Crystal record: RuCu2Pt2Pd4 (Imm2)

This crystal was built from FePt4Pd4 (I4/mmm; itself a constructed crystal) by replacing 50% of the Pt by Cu in an ordered pattern, then replacing Fe by Ru.

The geometry is from PBEsol (VASP, 500 eV cutoff) under symmetry constraints. Single-point runs followed with r2SCAN (GPAW). Values from the machine-learned potential PET-OMat-S follow a separate relaxation.

Computing times, on virtual CPUs of a shared Intel Xeon server
Method | k-points | One run
PBEsol (VASP) | 10×10×10 | not given
r2SCAN (GPAW) | 10×10×10 | 48 min on 8 CPUs
mBEEF (VASP) | 10×10×10 | not given
PET-OMat-S | n/a | under 1 s on 1 CPU
One run is the wall time to compute the 9-atom cell from scratch, at fixed geometry with those k-points, plus any analysis of its bands, orbitals and charges, which differs between methods.

The density of states is a broadened average over interpolated bands, and can be 20% or more from the value at the Fermi level itself. The spins were started parallel, and another order may lie lower. A review of the runs doubts the spin moment per atom from LDA (SIESTA) and LDA (GPAW), as the smearing may have much effect on the result.

Property | PBEsol | PET-OMat-S | r2SCAN
Formation energy (eV/atom) | 0.026 | 0.010 | n/a
Spin moment per atom (μB) | 0.28 | n/a | 0.42
Volume per atom (Å³) | 13.97 | 14.55 | n/a
Bulk modulus (GPa) | n/a | 174 | n/a
Density of states at E_F (states/eV per atom) | 1.13 | n/a | 0.68

It has no band gap in PBEsol, and the states at the Fermi level are mainly Pd d, Ru d and Pt d. Local-orbital LDA in the program SIESTA disagrees on the spin moment per atom, giving 0.02 μB.

At 0 K, PET-OMat-S finds no imaginary vibration in a supercell of 72 atoms. In PBEsol it is unstable against its elements.

The crystal is orthorhombic (Imm2). Its primitive cell in extended XYZ format, in Å:
9
Lattice="-4.0564 4.0452 1.9152 4.0564 -4.0452 1.9152 4.0564 4.0452 -1.9152" pbc="T T T"
Ru 0 0.024 0
Pd -1.383 4.031 1.915
Pd 1.383 4.031 1.915
Pd 0 2.709 0
Pd 0 5.516 0
Cu 2.721 2.69 0
Cu 5.392 2.69 0
Pt 1.344 1.291 1.915
Pt 2.712 5.336 0